Relaxed crystal structures

Yb2SiO4 (C2/m), relaxed in r2SCAN:
{"group": "C2/m", "cell": {"a": 11.008, "b": 5.364, "c": 6.593, "beta": 116.33}, "sites": [["Yb", "4i", 0.5228, 0, 0.2467], ["Yb", "4i", 0.8382, 0, 0.2395], ["Si", "4i", 0.1773, 0, 0.2273], ["O", "4i", 0.344, 0, 0.3678], ["O", "4i", 0.0875, 0, 0.3692], ["O", "8j", 0.14, 0.2496, 0.0683]]}

Yb2SiO4 (Fddd), relaxed in r2SCAN:
{"group": "Fddd", "origin": 2, "cell": {"a": 6.171, "b": 12.278, "c": 9.863}, "sites": [["Yb", "16g", 0.125, 0.125, 0.4381], ["Si", "8a", 0.125, 0.125, 0.125], ["O", "32h", -0.0306, 0.0562, 0.2294]]}

Sr2SiO4 (Fddd), no spin, relaxed in r2SCAN:
{"group": "Fddd", "origin": 2, "cell": {"a": 6.404, "b": 12.957, "c": 10.19}, "sites": [["Sr", "16g", 0.125, 0.125, 0.4395], ["Si", "8a", 0.125, 0.125, 0.125], ["O", "32h", -0.0259, 0.0578, 0.2238]]}

Eu3SiO5 (P63mc), relaxed in r2SCAN:
{"group": "P6_3mc", "cell": {"a": 7.447, "c": 5.79}, "sites": [["Eu", "6c", 0.157, 0.843, 0.25], ["Si", "2b", "1/3", "2/3", 0.7716], ["O", "2a", 0, 0, 0.0005], ["O", "2b", "1/3", "2/3", 0.0567], ["O", "6c", 0.2132, 0.7868, 0.6775]]}

Eu2SiO4 (Cmcm), relaxed in r2SCAN:
{"group": "Cmcm", "cell": {"a": 5.854, "b": 9.553, "c": 7.42}, "sites": [["Eu", "4a", 0, 0, 0], ["Eu", "4c", 0, 0.6799, 0.25], ["Si", "4c", 0, 0.3486, 0.25], ["O", "8f", 0, 0.25, 0.0719], ["O", "8g", 0.2242, 0.4537, 0.25]]}
